Relaxed structures: LaScO3/LaLuO3 on Ba0.5Sr0.5ZrO3(001)

Each layer is strained to the substrate's lattice, and an alloy is one ordered cell. In a superlattice, the layers' middles were held while the interfaces relaxed.

Bulk LaScO3, strained in its (001) plane, started from a⁻a⁻c⁺ tilts (LaScO3), relaxed in r2SCAN:
{"group": "Pnma", "cell": {"a": 5.88, "b": 7.943, "c": 5.88}, "sites": [["La", "4c", 0.0432, 0.75, 0.4929], ["O", "4c", 0.0361, 0.25, 0.1019], ["O", "8d", 0.2029, 0.0518, 0.7053], ["Sc", "4a", 0, 0, 0]]}

Bulk LaScO3, strained in its (001) plane, started from a⁻a⁻c⁻ tilts (LaScO3), relaxed in r2SCAN:
{"group": "C2/c", "cell": {"a": 9.856, "b": 5.88, "c": 5.88, "beta": 126.09}, "sites": [["La", "4e", 0, 0.2413, 0.75], ["O", "4e", 0, 0.1644, 0.25], ["O", "8f", 0.2121, 0.4447, 0.1576], ["Sc", "4d", 0.25, 0.25, 0.5]]}

Bulk LaLuO3, strained in its (001) plane, started from a⁻a⁻c⁺ tilts (LaLuO3), relaxed in r2SCAN:
{"group": "Pnma", "cell": {"a": 5.88, "b": 8.413, "c": 5.88}, "sites": [["La", "4c", 0.0445, 0.75, 0.4869], ["Lu", "4a", 0, 0, 0], ["O", "4c", 0.0475, 0.25, 0.1188], ["O", "8d", 0.1966, 0.0642, 0.6973]]}

Bulk LaLuO3, strained in its (001) plane, started from a⁻a⁻c⁻ tilts (LaLuO3), relaxed in r2SCAN:
{"group": "Imma", "cell": {"a": 5.88, "b": 8.493, "c": 5.88}, "sites": [["La", "4e", 0, 0.25, 0.4748], ["Lu", "4a", 0, 0, 0], ["O", "4e", 0, 0.25, 0.8716], ["O", "8g", 0.25, 0.075, 0.25]]}

A superlattice of the two layers (24 La, 11 Lu, 72 O and 13 Sc atoms), relaxed in r2SCAN:
120
Lattice="5.88 0 0 0 5.88 0 0 0 48.9504" pbc="T T T"
Lu 0.015 0.011 0.067
Sc 2.926 2.953 0.062
O 4.089 1.216 0.514
O 4.66 4.102 0.521
O 0.687 0.279 2.137
La 5.807 2.697 2.089
O 2.268 3.206 2.08
La 3.006 5.622 2.084
O 4.094 1.156 3.659
O 4.722 4.099 3.656
Lu 5.869 0.007 4.218
Lu 2.943 2.94 4.199
O 1.159 1.79 4.747
O 1.778 4.725 4.738
La 2.857 0.263 6.307
O 3.639 2.661 6.305
La 0.078 3.202 6.31
O 5.175 5.601 6.315
O 1.16 1.784 7.873
O 1.78 4.724 7.873
Lu 0 0 8.413
Lu 2.94 2.94 8.413
O 4.1 1.156 8.953
O 4.72 4.096 8.953
O 0.698 0.279 10.516
La 5.803 2.678 10.516
O 2.242 3.219 10.516
La 3.017 5.618 10.516
O 4.1 1.156 12.08
O 4.72 4.096 12.08
Lu 0 0 12.619
Lu 2.94 2.94 12.619
O 1.16 1.784 13.159
O 1.78 4.724 13.159
La 2.863 0.262 14.722
O 3.638 2.661 14.722
La 0.077 3.202 14.722
O 5.182 5.601 14.722
O 1.164 1.783 16.281
O 1.776 4.723 16.281
Lu 0.002 0.004 16.826
Lu 2.938 2.944 16.826
O 4.106 1.166 17.375
O 4.714 4.106 17.375
O 0.704 0.288 18.926
La 5.796 2.684 18.937
O 2.237 3.227 18.926
La 3.023 5.625 18.937
O 4.098 1.16 20.508
O 4.725 4.098 20.511
Lu 0.015 0.007 21.027
Lu 2.925 2.948 21.026
O 1.141 1.808 21.567
O 1.802 4.75 21.564
O 3.587 2.694 23.13
O 5.235 5.636 23.13
La 2.881 0.256 23.154
La 0.055 3.194 23.154
O 1.219 1.727 24.706
O 1.723 4.668 24.708
Sc 2.953 2.933 25.117
Sc 5.864 5.871 25.117
O 4.155 1.191 25.55
O 4.667 4.131 25.548
O 0.596 0.204 27.105
La 5.841 2.677 27.113
O 2.345 3.142 27.105
La 2.977 5.619 27.113
O 4.144 1.184 28.687
O 4.676 4.124 28.687
Sc 2.941 2.934 29.092
Sc 5.879 5.874 29.092
O 1.204 1.744 29.501
O 1.736 4.684 29.5
La 2.899 0.252 31.079
O 3.537 2.725 31.079
La 0.041 3.191 31.079
O 5.282 5.665 31.079
O 1.207 1.747 32.653
O 1.733 4.687 32.653
Sc 0 0 33.064
Sc 2.94 2.94 33.064
O 4.147 1.193 33.476
O 4.673 4.133 33.476
O 0.599 0.212 35.05
La 5.838 2.686 35.05
O 2.341 3.152 35.05
La 2.982 5.626 35.05
O 4.147 1.193 36.624
O 4.673 4.133 36.624
Sc 0 0 37.036
Sc 2.94 2.94 37.036
O 1.207 1.747 37.447
O 1.733 4.687 37.447
La 2.898 0.254 39.021
O 3.539 2.728 39.021
La 0.042 3.194 39.021
O 5.281 5.668 39.021
O 1.208 1.748 40.596
O 1.734 4.687 40.597
Sc 0.001 0.001 41.006
Sc 2.941 2.94 41.009
O 4.147 1.192 41.417
O 4.674 4.133 41.416
O 0.602 0.214 42.99
La 5.84 2.687 42.99
O 2.345 3.153 42.998
La 2.984 5.627 42.993
O 4.157 1.206 44.563
O 4.671 4.138 44.554
Sc 5.879 -0.001 44.974
Sc 2.95 2.946 44.989
O 1.217 1.744 45.396
O 1.732 4.687 45.392
O 5.255 5.654 46.943
La 2.898 0.271 46.961
O 3.557 2.724 46.992
La 0.052 3.194 46.954
O 1.208 1.816 48.537
O 1.804 4.701 48.541
